Relaxed surfaces of Rh (P-62m)

Miller indices refer to the conventional cell with roughly a = 4.7 Å, c = 34.4 Å. A slab's termination, or an adsorbate's site, needn't be the most stable one. Unless it was free, the lattice is the bulk crystal's, which may come from another functional.

A (10-13) slab (Rh138), relaxed in r2SCAN with the first 62 atoms held:
138
Lattice="4.6546 0 0 2.3273 36.4982 0 0 0 27.9453" pbc="T T F"
Rh 3.153 31.582 11.437
Rh 3.881 3.667 11.515
Rh 3.878 19.939 11.53
Rh 4.655 8.252 11.697
Rh 3.101 24.525 11.716
Rh 5.429 12.835 11.883
Rh 2.327 29.102 11.899
Rh 4.655 1.157 12.054
Rh 3.104 17.431 12.071
Rh 0.777 5.741 12.238
Rh 2.327 22.013 12.257
Rh 1.551 10.326 12.427
Rh 6.202 26.597 12.443
Rh 5.48 31.194 12.542
Rh 2.327 14.91 12.611
Rh 3.153 35.125 12.681
Rh 1.548 3.223 12.78
Rh 1.551 19.494 12.796
Rh 2.327 7.807 12.965
Rh 5.431 24.079 12.985
Rh 3.104 12.39 13.151
Rh 4.655 28.663 13.169
Rh 2.327 0.718 13.324
Rh 5.429 16.985 13.34
Rh 3.101 5.295 13.507
Rh 4.655 21.568 13.525
Rh 3.878 9.882 13.693
Rh 3.881 26.153 13.708
Rh 5.48 34.737 13.786
Rh 4.655 14.465 13.879
Rh 3.004 30.72 13.891
Rh 3.881 2.779 14.044
Rh 3.88 19.049 14.065
Rh 4.655 7.372 14.236
Rh 3.104 23.635 14.249
Rh 0.776 11.945 14.417
Rh 2.327 28.212 14.434
Rh 4.655 32.491 14.513
Rh 4.655 0.273 14.592
Rh 3.104 16.54 14.609
Rh 0.777 4.849 14.777
Rh 2.327 21.113 14.79
Rh 1.552 9.436 14.961
Rh 6.208 25.706 14.982
Rh 2.327 14.02 15.147
Rh 3.004 34.263 15.135
Rh 5.48 30.246 15.24
Rh 1.553 2.332 15.318
Rh 1.551 18.603 15.333
Rh 2.327 6.917 15.501
Rh 5.428 23.19 15.519
Rh 3.102 11.5 15.686
Rh 4.655 27.767 15.702
Rh 5.431 16.095 15.875
Rh 4.655 36.319 15.857
Rh 3.104 4.405 16.041
Rh 4.655 20.677 16.061
Rh 3.878 8.991 16.23
Rh 3.875 25.261 16.246
Rh 3.153 29.858 16.345
Rh 4.655 13.575 16.415
Rh 5.48 33.789 16.484
Rh 0.824 7.557 7.342
Rh 1.601 12.135 7.525
Rh 1.601 5.076 7.86
Rh 2.318 9.626 7.981
Rh 3.111 14.168 8.196
Rh 2.352 2.623 8.363
Rh 3.134 7.115 8.422
Rh 5.361 18.763 8.428
Rh 3.908 11.665 8.62
Rh 4.61 23.35 8.613
Rh 3.131 0.123 8.871
Rh 4.626 16.262 8.852
Rh 3.908 4.604 8.956
Rh 3.889 20.839 9.066
Rh 4.638 9.197 9.152
Rh 5.422 13.79 9.339
Rh 3.086 25.375 9.289
Rh 4.675 2.104 9.462
Rh 3.063 18.321 9.519
Rh 0.767 6.668 9.73
Rh 2.303 22.872 9.7
Rh 1.552 11.244 9.906
Rh 2.3 15.838 10.049
Rh 6.21 27.448 10.017
Rh 3.154 36.142 9.978
Rh 1.563 20.419 10.244
Rh 1.54 4.152 10.277
Rh 2.329 8.719 10.445
Rh 5.425 24.998 10.443
Rh 3.107 13.297 10.621
Rh 4.641 29.512 10.726
Rh 2.374 33.791 10.689
Rh 2.314 1.654 10.778
Rh 5.429 17.887 10.808
Rh 3.102 6.198 11.002
Rh 4.664 22.467 10.993
Rh 3.874 27.051 11.147
Rh 3.884 10.765 11.186
Rh 4.654 15.359 11.328
Rh 5.418 35.727 11.252
Rh 4.77 33.372 11.728
Rh 3.845 1.946 16.63
Rh 3.873 18.141 16.597
Rh 4.629 6.49 16.775
Rh 3.104 22.727 16.791
Rh 2.336 27.312 16.923
Rh 0.778 11.01 16.983
Rh 6.925 35.957 17.149
Rh 0.781 3.951 17.232
Rh 3.082 15.602 17.166
Rh 4.667 31.663 17.28
Rh 1.558 8.531 17.419
Rh 2.319 20.195 17.353
Rh 6.214 24.788 17.504
Rh 1.522 1.47 17.737
Rh 2.302 13.142 17.716
Rh 5.412 29.299 17.738
Rh 3.085 33.556 17.66
Rh 2.276 6.033 17.885
Rh 1.575 17.7 17.885
Rh 3.081 10.648 18.111
Rh 5.424 22.224 18.077
Rh 4.664 26.827 18.234
Rh 5.413 15.185 18.341
Rh 2.308 31.273 18.292
Rh 4.604 35.534 18.269
Rh 4.642 19.742 18.517
Rh 4.608 12.666 18.778
Rh 3.882 24.293 18.773
Rh 3.921 17.249 18.983
Rh 3.14 28.87 18.965
Rh 3.095 21.853 19.217
Rh 2.384 26.399 19.514
Rh 1.572 23.907 19.923
Rh 5.475 28.39 20.102
Rh 4.714 25.914 20.598

A (0001) slab (Rh46), relaxed in r2SCAN with the first 33 atoms held:
46
Lattice="4.6546 0 0 -2.3273 4.031 0 0 0 46.8991" pbc="T T F"
Rh 1.548 0 13.417
Rh -0.774 1.34 13.417
Rh 1.553 2.691 13.417
Rh 3.101 0 15.613
Rh 0.777 1.345 15.613
Rh -1.551 2.686 15.613
Rh 0 0 17.814
Rh 2.327 1.344 17.804
Rh 0 2.687 17.804
Rh 1.552 0 20.002
Rh -0.776 1.344 20.002
Rh 1.551 2.687 20.002
Rh 3.102 0 22.189
Rh 0.776 1.345 22.189
Rh -1.551 2.686 22.189
Rh 0 0 24.388
Rh 2.327 1.344 24.388
Rh 0 2.687 24.388
Rh 3.102 0 26.588
Rh 0.776 1.345 26.588
Rh -1.551 2.686 26.588
Rh 1.552 0 28.774
Rh -0.776 1.344 28.774
Rh 1.551 2.687 28.774
Rh 0 0 30.962
Rh 2.327 1.344 30.973
Rh 0 2.687 30.973
Rh 3.101 0 33.163
Rh 0.777 1.345 33.163
Rh -1.551 2.686 33.163
Rh 1.548 0 35.359
Rh -0.774 1.34 35.359
Rh 1.553 2.691 35.359
Rh 0 0 7.264
Rh 2.971 0 9.041
Rh 0.842 1.458 9.041
Rh -1.486 2.573 9.041
Rh 0 0 11.218
Rh 2.327 1.344 11.233
Rh 0 2.687 11.233
Rh 0 0 37.536
Rh 2.327 1.344 37.536
Rh 0 2.687 37.536
Rh 3.103 0 39.685
Rh 0.776 1.343 39.685
Rh -1.552 2.688 39.685

A (10-13) slab (Rh138), relaxed in r2SCAN with the first 81 atoms held:
138
Lattice="4.6546 0 0 2.3273 36.4982 0 0 0 29.5662" pbc="T T F"
Rh 3.104 6.185 11.513
Rh 4.655 22.449 11.526
Rh 3.88 10.772 11.698
Rh 3.881 27.041 11.719
Rh 4.655 15.355 11.884
Rh 5.331 35.598 11.872
Rh 3.153 31.582 11.977
Rh 3.881 3.667 12.055
Rh 3.878 19.939 12.07
Rh 4.655 8.252 12.238
Rh 3.101 24.525 12.256
Rh 5.429 12.835 12.423
Rh 2.327 29.102 12.439
Rh 4.655 1.157 12.594
Rh 3.104 17.431 12.611
Rh 0.777 5.741 12.778
Rh 2.327 22.013 12.798
Rh 1.551 10.326 12.967
Rh 6.202 26.597 12.983
Rh 5.48 31.194 13.082
Rh 2.327 14.91 13.152
Rh 3.153 35.125 13.221
Rh 1.548 3.223 13.32
Rh 1.551 19.494 13.336
Rh 2.327 7.807 13.505
Rh 5.431 24.079 13.525
Rh 3.104 12.39 13.692
Rh 4.655 28.663 13.709
Rh 2.327 0.718 13.864
Rh 5.429 16.985 13.88
Rh 3.101 5.295 14.047
Rh 4.655 21.568 14.065
Rh 3.878 9.882 14.233
Rh 3.881 26.153 14.248
Rh 5.48 34.737 14.326
Rh 4.655 14.465 14.419
Rh 3.004 30.72 14.431
Rh 3.881 2.779 14.584
Rh 3.88 19.049 14.605
Rh 4.655 7.372 14.777
Rh 3.104 23.635 14.79
Rh 0.776 11.945 14.957
Rh 2.327 28.212 14.974
Rh 4.655 0.273 15.132
Rh 3.104 16.54 15.149
Rh 4.655 32.491 15.053
Rh 0.777 4.849 15.317
Rh 2.327 21.113 15.33
Rh 1.552 9.436 15.502
Rh 6.208 25.706 15.522
Rh 2.327 14.02 15.687
Rh 3.004 34.263 15.675
Rh 5.48 30.246 15.78
Rh 1.553 2.332 15.859
Rh 1.551 18.603 15.873
Rh 2.327 6.917 16.041
Rh 5.428 23.19 16.059
Rh 3.102 11.5 16.226
Rh 4.655 27.767 16.242
Rh 5.431 16.095 16.415
Rh 4.655 36.319 16.397
Rh 3.104 4.405 16.581
Rh 4.655 20.677 16.601
Rh 3.878 8.991 16.77
Rh 3.875 25.261 16.787
Rh 3.153 29.858 16.886
Rh 4.655 13.575 16.955
Rh 5.48 33.789 17.024
Rh 3.875 1.888 17.123
Rh 3.878 18.158 17.14
Rh 4.655 6.472 17.309
Rh 3.104 22.744 17.328
Rh 0.776 11.054 17.495
Rh 2.327 27.328 17.512
Rh 3.102 15.65 17.684
Rh 2.327 35.881 17.667
Rh 0.774 3.96 17.851
Rh 2.327 20.232 17.869
Rh 1.551 8.546 18.036
Rh 6.208 24.817 18.051
Rh 3.153 33.401 18.13
Rh 4.707 10.035 7.346
Rh 0.813 7.556 7.866
Rh 1.557 12.08 8.018
Rh 1.595 5.068 8.393
Rh 2.364 9.575 8.425
Rh 3.081 14.14 8.737
Rh 2.352 2.569 8.925
Rh 3.126 7.087 8.948
Rh 3.872 11.684 9.16
Rh 3.126 0.064 9.48
Rh 3.898 4.573 9.476
Rh 4.591 16.224 9.459
Rh 4.643 9.16 9.738
Rh 5.416 13.756 9.858
Rh 4.673 2.072 10.013
Rh 3.089 18.277 10.192
Rh 0.759 6.632 10.283
Rh 1.555 11.227 10.444
Rh 3.122 36.116 10.548
Rh 2.265 15.819 10.588
Rh 1.534 4.138 10.808
Rh 1.554 20.36 10.915
Rh 2.325 8.701 11.009
Rh 3.099 13.287 11.153
Rh 2.347 33.766 11.238
Rh 2.318 1.617 11.335
Rh 5.422 17.897 11.315
Rh 4.613 29.508 11.303
Rh 4.741 33.322 12.311
Rh 4.769 31.61 17.836
Rh 2.267 13.114 18.242
Rh 1.529 1.44 18.273
Rh 5.42 29.259 18.31
Rh 1.561 17.712 18.411
Rh 3.099 10.65 18.64
Rh 5.431 22.295 18.555
Rh 4.647 26.833 18.791
Rh 4.614 35.471 18.796
Rh 2.371 31.198 18.876
Rh 5.425 15.187 18.985
Rh 4.657 19.758 19.125
Rh 3.863 24.335 19.278
Rh 4.595 12.712 19.377
Rh 3.155 28.849 19.581
Rh 3.88 17.235 19.697
Rh 3.097 21.815 19.828
Rh 3.097 14.768 20.096
Rh 2.352 26.385 20.101
Rh 2.326 19.307 20.406
Rh 1.584 23.88 20.613
Rh 5.457 28.364 20.689
Rh 1.546 16.847 20.837
Rh 5.474 21.402 21.141
Rh 4.688 25.868 21.199
Rh 4.671 18.909 21.554
Rh 3.927 23.423 21.702
Rh 3.159 20.953 22.226

A (10-11) slab (Rh138), relaxed in r2SCAN with the first 51 atoms held:
138
Lattice="4.6546 0 0 2.3273 34.6717 0 0 0 26.4589" pbc="T T F"
Rh 3.88 12.277 11.027
Rh 3.153 1.23 11.174
Rh 3.104 25.505 11.221
Rh 4.655 3.412 11.342
Rh 5.429 14.449 11.282
Rh 2.327 16.633 11.537
Rh 6.208 27.685 11.482
Rh 1.553 5.58 11.593
Rh 4.655 29.854 11.732
Rh 5.429 18.817 11.793
Rh 3.104 7.761 11.853
Rh 3.153 32.036 11.901
Rh 3.88 20.989 12.047
Rh 4.655 9.937 12.106
Rh 0.825 1.094 12.337
Rh 2.327 23.162 12.302
Rh 1.551 12.12 12.363
Rh 3.104 14.292 12.617
Rh 5.428 25.348 12.557
Rh 2.327 3.255 12.677
Rh 3.875 27.53 12.813
Rh 3.881 5.423 12.934
Rh 4.655 16.477 12.872
Rh 3.104 18.661 13.129
Rh 2.327 29.705 13.067
Rh 0.777 7.605 13.184
Rh 5.331 31.87 13.321
Rh 2.327 9.781 13.441
Rh 1.551 20.833 13.383
Rh 2.327 33.734 13.539
Rh 4.655 23.016 13.637
Rh 3.878 11.964 13.696
Rh 3.004 0.927 13.757
Rh 5.431 14.136 13.95
Rh 3.104 25.192 13.894
Rh 4.655 3.092 14.011
Rh 6.208 27.374 14.144
Rh 2.327 16.32 14.206
Rh 1.548 5.268 14.265
Rh 4.655 29.542 14.401
Rh 3.101 7.449 14.521
Rh 5.431 18.505 14.461
Rh 3.878 20.677 14.716
Rh 3.153 31.703 14.741
Rh 4.655 9.635 14.777
Rh 1.552 11.808 15.031
Rh 2.327 22.86 14.972
Rh 0.825 0.761 15.177
Rh 5.431 25.036 15.225
Rh 2.327 2.943 15.346
Rh 3.102 13.98 15.285
Rh 0.89 1.784 7.283
Rh 2.369 3.929 7.446
Rh 3.842 28.138 7.626
Rh 3.887 6.074 7.702
Rh 4.603 17.136 7.692
Rh 2.347 30.241 7.847
Rh 3.072 19.256 7.91
Rh 0.786 8.253 7.954
Rh 5.479 32.313 8.03
Rh 2.333 10.42 8.213
Rh 1.552 21.455 8.154
Rh 3.206 1.631 8.332
Rh 4.663 23.636 8.405
Rh 3.87 12.595 8.471
Rh 4.691 3.766 8.644
Rh 3.132 25.815 8.623
Rh 5.39 14.792 8.679
Rh 2.294 16.919 8.844
Rh 6.183 27.939 8.8
Rh 1.562 5.944 8.907
Rh 4.675 30.135 9.048
Rh 5.419 19.145 9.097
Rh 3.11 8.104 9.157
Rh 3.1 32.316 9.287
Rh 4.659 10.277 9.421
Rh 3.874 21.317 9.35
Rh 4.674 34.25 9.465
Rh 2.338 23.502 9.601
Rh 1.543 12.465 9.659
Rh 0.707 1.421 9.782
Rh 3.074 14.625 9.909
Rh 5.45 25.659 9.862
Rh 2.338 3.598 10.006
Rh 4.64 16.8 10.207
Rh 3.894 27.834 10.15
Rh 3.886 5.753 10.254
Rh 2.337 29.993 10.406
Rh 0.779 7.932 10.508
Rh 3.101 18.978 10.458
Rh 1.544 21.138 10.702
Rh 5.475 32.169 10.662
Rh 2.332 10.107 10.766
Rh 4.652 23.318 10.957
Rh 3.888 27.198 15.477
Rh 3.887 5.131 15.598
Rh 4.649 16.171 15.553
Rh 3.101 18.338 15.809
Rh 2.328 29.336 15.752
Rh 0.778 7.305 15.864
Rh 5.402 31.481 15.983
Rh 2.325 9.472 16.121
Rh 1.56 20.513 16.055
Rh 4.658 22.673 16.307
Rh 3.107 0.725 16.42
Rh 3.875 11.644 16.364
Rh 2.335 33.457 16.413
Rh 5.427 13.812 16.616
Rh 3.099 24.833 16.558
Rh 4.693 2.792 16.702
Rh 1.562 4.993 16.942
Rh 2.285 15.984 16.901
Rh 6.207 26.984 16.85
Rh 4.671 29.115 17.124
Rh 3.109 7.161 17.225
Rh 5.417 18.163 17.169
Rh 3.881 20.322 17.416
Rh 4.657 9.31 17.482
Rh 3.105 31.245 17.475
Rh 4.601 33.325 17.487
Rh 1.542 11.484 17.712
Rh 2.337 22.493 17.654
Rh 2.378 2.74 17.891
Rh 5.464 24.701 17.91
Rh 3.05 13.705 17.968
Rh 3.875 26.814 18.087
Rh 3.904 4.838 18.158
Rh 4.62 15.834 18.167
Rh 2.354 28.95 18.333
Rh 0.772 6.986 18.415
Rh 3.099 17.997 18.361
Rh 1.545 20.199 18.612
Rh 5.476 31.079 18.558
Rh 2.338 9.207 18.679
Rh 3.861 11.369 18.921
Rh 4.675 22.369 18.863
Rh 5.353 13.512 19.13
Rh 3.153 24.5 19.087

A (10-10) slab (Rh138), relaxed in r2SCAN:
138
Lattice="4.6546 0 0 0 34.4366 0 0 0 25.2613" pbc="T T F"
Rh 3.174 2.04 7.386
Rh 0.057 4.143 7.393
Rh 1.573 6.303 7.382
Rh 3.107 8.494 7.371
Rh 4.646 10.672 7.367
Rh 1.527 12.856 7.369
Rh 3.054 15.041 7.378
Rh 4.556 17.218 7.356
Rh 3.054 19.396 7.378
Rh 1.527 21.58 7.369
Rh 4.646 23.764 7.367
Rh 3.107 25.943 7.371
Rh 1.573 28.134 7.382
Rh 0.057 30.294 7.393
Rh 3.174 32.396 7.386
Rh 2.344 0 8.63
Rh 0.801 1.941 8.615
Rh 2.371 4.145 8.596
Rh 3.889 6.314 8.586
Rh 0.784 8.494 8.591
Rh 2.318 10.672 8.583
Rh 3.852 12.851 8.582
Rh 0.727 15.027 8.574
Rh 2.224 17.218 8.58
Rh 0.727 19.409 8.574
Rh 3.852 21.586 8.582
Rh 2.318 23.765 8.583
Rh 0.784 25.943 8.591
Rh 3.889 28.122 8.586
Rh 2.371 30.292 8.596
Rh 0.801 32.496 8.615
Rh 1.569 6.307 9.945
Rh 3.107 8.49 9.943
Rh 4.644 10.671 9.937
Rh 1.531 12.85 9.943
Rh 3.06 15.032 9.938
Rh 4.609 17.218 9.919
Rh 3.06 19.405 9.938
Rh 1.531 21.587 9.943
Rh 4.644 23.766 9.937
Rh 3.107 25.947 9.943
Rh 1.569 28.13 9.945
Rh 3.177 1.941 9.994
Rh 0.03 4.13 9.95
Rh 0.03 30.307 9.95
Rh 3.177 32.496 9.994
Rh 0.849 1.925 11.276
Rh 2.353 4.116 11.317
Rh 3.895 6.297 11.316
Rh 0.774 8.493 11.317
Rh 2.318 10.672 11.314
Rh 3.859 12.857 11.31
Rh 0.74 15.036 11.309
Rh 2.291 17.218 11.315
Rh 0.74 19.401 11.309
Rh 3.859 21.58 11.31
Rh 2.318 23.765 11.314
Rh 0.774 25.944 11.317
Rh 3.895 28.139 11.316
Rh 2.353 30.321 11.317
Rh 0.849 32.512 11.276
Rh 4.651 0 12.631
Rh 3.089 1.93 12.631
Rh 0.026 4.121 12.631
Rh 1.562 6.297 12.631
Rh 3.1 8.488 12.631
Rh 4.644 10.678 12.631
Rh 1.53 12.859 12.631
Rh 3.067 15.027 12.631
Rh 4.597 17.218 12.631
Rh 3.067 19.409 12.631
Rh 1.53 21.578 12.631
Rh 4.644 23.759 12.631
Rh 3.1 25.949 12.631
Rh 1.562 28.14 12.631
Rh 0.026 30.316 12.631
Rh 3.089 32.507 12.631
Rh 2.353 4.116 13.945
Rh 3.895 6.297 13.945
Rh 0.774 8.493 13.945
Rh 2.318 10.672 13.947
Rh 2.291 17.218 13.947
Rh 2.318 23.765 13.947
Rh 0.774 25.944 13.945
Rh 3.895 28.139 13.945
Rh 2.353 30.321 13.945
Rh 0.849 1.925 13.985
Rh 3.859 12.857 13.951
Rh 0.74 15.036 13.952
Rh 0.74 19.401 13.952
Rh 3.859 21.58 13.951
Rh 0.849 32.512 13.985
Rh 3.177 1.941 15.268
Rh 0.03 4.13 15.311
Rh 1.569 6.307 15.317
Rh 3.107 8.49 15.318
Rh 4.644 10.671 15.324
Rh 1.531 12.85 15.318
Rh 3.06 15.032 15.323
Rh 4.609 17.218 15.343
Rh 3.06 19.405 15.323
Rh 1.531 21.587 15.318
Rh 4.644 23.766 15.324
Rh 3.107 25.947 15.318
Rh 1.569 28.13 15.317
Rh 0.03 30.307 15.311
Rh 3.177 32.496 15.268
Rh 2.344 0 16.631
Rh 0.801 1.941 16.646
Rh 0.801 32.496 16.646
Rh 2.371 4.145 16.665
Rh 3.889 6.314 16.675
Rh 0.784 8.494 16.671
Rh 2.318 10.672 16.678
Rh 3.852 12.851 16.679
Rh 0.727 15.027 16.687
Rh 2.224 17.218 16.681
Rh 0.727 19.409 16.687
Rh 3.852 21.586 16.679
Rh 2.318 23.765 16.678
Rh 0.784 25.943 16.671
Rh 3.889 28.122 16.675
Rh 2.371 30.292 16.665
Rh 3.174 2.04 17.876
Rh 0.057 4.143 17.868
Rh 1.573 6.303 17.879
Rh 3.107 8.494 17.89
Rh 4.646 10.672 17.895
Rh 1.527 12.856 17.892
Rh 3.054 15.041 17.883
Rh 4.556 17.218 17.906
Rh 3.054 19.396 17.883
Rh 1.527 21.58 17.892
Rh 4.646 23.764 17.895
Rh 3.107 25.943 17.89
Rh 1.573 28.134 17.879
Rh 0.057 30.294 17.868
Rh 3.174 32.396 17.876
